Relaxed crystal structures

SrTa3Au (P4/nmm), relaxed in r2SCAN:
{"group": "P4/nmm", "origin": 2, "cell": {"a": 4.621, "c": 10.731}, "sites": [["Sr", "2c", 0.25, 0.25, 0.0995], ["Ta", "2c", 0.25, 0.25, 0.4941], ["Ta", "4f", 0.75, 0.25, 0.3522], ["Au", "2c", 0.25, 0.25, 0.7949]]}

SrTa3Au (Pmma), relaxed in r2SCAN:
{"group": "Pmma", "cell": {"a": 4.661, "b": 4.6, "c": 85.726}, "sites": [["Au", "2e", 0.25, 0, 0.0101], ["Sr", "2f", 0.75, 0.5, 0.0185], ["Sr", "2e", 0.25, 0, 0.0479], ["Au", "2f", 0.75, 0.5, 0.0563], ["Au", "2f", 0.25, 0.5, 0.0764], ["Sr", "2e", 0.75, 0, 0.0848], ["Sr", "2f", 0.25, 0.5, 0.1143], ["Au", "2e", 0.75, 0, 0.1226], ["Au", "2e", 0.25, 0, 0.1428], ["Sr", "2f", 0.75, 0.5, 0.1512], ["Sr", "2e", 0.25, 0, 0.1807], ["Au", "2f", 0.75, 0.5, 0.189], ["Au", "2f", 0.25, 0.5, 0.2085], ["Sr", "2e", 0.75, 0, 0.2184], ["Sr", "2f", 0.25, 0.5, 0.2457], ["Au", "2e", 0.75, 0, 0.2578], ["Ta", "2e", 0.25, 0, 0.2768], ["Ta", "2f", 0.75, 0.5, 0.2767], ["Ta", "2e", 0.75, 0, 0.2956], ["Ta", "2f", 0.25, 0.5, 0.2947], ["Ta", "2e", 0.25, 0, 0.3144], ["Ta", "2f", 0.75, 0.5, 0.3144], ["Ta", "2e", 0.75, 0, 0.3343], ["Ta", "2f", 0.25, 0.5, 0.3343], ["Ta", "2e", 0.25, 0, 0.3537], ["Ta", "2f", 0.75, 0.5, 0.3537], ["Ta", "2e", 0.75, 0, 0.3731], ["Ta", "2f", 0.25, 0.5, 0.3732], ["Ta", "2e", 0.25, 0, 0.3927], ["Ta", "2f", 0.75, 0.5, 0.3928], ["Ta", "2e", 0.75, 0, 0.4122], ["Ta", "2f", 0.25, 0.5, 0.4123], ["Ta", "2e", 0.25, 0, 0.4317], ["Ta", "2f", 0.75, 0.5, 0.4317], ["Ta", "2e", 0.75, 0, 0.4512], ["Ta", "2f", 0.25, 0.5, 0.4512], ["Ta", "2e", 0.25, 0, 0.4708], ["Ta", "2f", 0.75, 0.5, 0.4707], ["Ta", "2e", 0.75, 0, 0.4903], ["Ta", "2f", 0.25, 0.5, 0.4902]]}

SrTa3Au (I4mm), relaxed in r2SCAN:
{"group": "I4mm", "cell": {"a": 4.365, "c": 12.136}, "sites": [["Sr", "2a", 0, 0, 0], ["Ta", "4b", 0, 0.5, 0.2517], ["Ta", "2a", 0, 0, 0.3868], ["Au", "2a", 0, 0, 0.6154]]}

SrTa3Au (Pmma), relaxed in r2SCAN:
{"group": "Pmma", "cell": {"a": 4.658, "b": 4.588, "c": 88.929}, "sites": [["Au", "2e", 0.25, 0, 0.0097], ["Sr", "2f", 0.75, 0.5, 0.0178], ["Sr", "2e", 0.25, 0, 0.0462], ["Au", "2f", 0.75, 0.5, 0.0543], ["Au", "2f", 0.25, 0.5, 0.0738], ["Sr", "2e", 0.75, 0, 0.0819], ["Sr", "2f", 0.25, 0.5, 0.1104], ["Au", "2e", 0.75, 0, 0.1183], ["Au", "2e", 0.25, 0, 0.1385], ["Sr", "2f", 0.75, 0.5, 0.1454], ["Sr", "2e", 0.25, 0, 0.1749], ["Au", "2f", 0.25, 0.5, 0.2022], ["Sr", "2e", 0.75, 0, 0.209], ["Sr", "2f", 0.25, 0.5, 0.2398], ["Au", "2e", 0.25, 0, 0.2656], ["Au", "2f", 0.75, 0.5, 0.2655], ["Ta", "2e", 0.75, 0, 0.2839], ["Ta", "2f", 0.25, 0.5, 0.2841], ["Ta", "2e", 0.25, 0, 0.3023], ["Ta", "2f", 0.75, 0.5, 0.3022], ["Ta", "2e", 0.75, 0, 0.3206], ["Ta", "2f", 0.25, 0.5, 0.3206], ["Ta", "2e", 0.25, 0, 0.3399], ["Ta", "2f", 0.75, 0.5, 0.3399], ["Ta", "2e", 0.75, 0, 0.3587], ["Ta", "2f", 0.25, 0.5, 0.3587], ["Ta", "2e", 0.25, 0, 0.3775], ["Ta", "2f", 0.75, 0.5, 0.3775], ["Ta", "2e", 0.75, 0, 0.3964], ["Ta", "2f", 0.25, 0.5, 0.3964], ["Ta", "2e", 0.25, 0, 0.4153], ["Ta", "2f", 0.75, 0.5, 0.4153], ["Ta", "2e", 0.75, 0, 0.4341], ["Ta", "2f", 0.25, 0.5, 0.4341], ["Ta", "2e", 0.25, 0, 0.4529], ["Ta", "2f", 0.75, 0.5, 0.4529], ["Ta", "2e", 0.75, 0, 0.4717], ["Ta", "2f", 0.25, 0.5, 0.4717], ["Ta", "2e", 0.25, 0, 0.4906], ["Ta", "2f", 0.75, 0.5, 0.4906]]}

SrTa3Au (Pmma), relaxed in r2SCAN:
{"group": "Pmma", "cell": {"a": 4.622, "b": 4.64, "c": 42.911}, "sites": [["Sr", "2e", 0.25, 0, 0.0371], ["Sr", "2e", 0.25, 0, 0.8284], ["Sr", "2f", 0.25, 0.5, 0.226], ["Sr", "2f", 0.25, 0.5, 0.9042], ["Ta", "2e", 0.25, 0, 0.288], ["Ta", "2e", 0.25, 0, 0.3631], ["Ta", "2e", 0.25, 0, 0.4415], ["Ta", "2e", 0.25, 0, 0.5197], ["Ta", "2e", 0.25, 0, 0.597], ["Ta", "2e", 0.25, 0, 0.6745], ["Ta", "2f", 0.25, 0.5, 0.3239], ["Ta", "2f", 0.25, 0.5, 0.403], ["Ta", "2f", 0.25, 0.5, 0.4805], ["Ta", "2f", 0.25, 0.5, 0.5585], ["Ta", "2f", 0.25, 0.5, 0.6368], ["Ta", "2f", 0.25, 0.5, 0.7119], ["Au", "2e", 0.25, 0, 0.1128], ["Au", "2e", 0.25, 0, 0.7498], ["Au", "2f", 0.25, 0.5, 0.1517], ["Au", "2f", 0.25, 0.5, 0.9799]]}
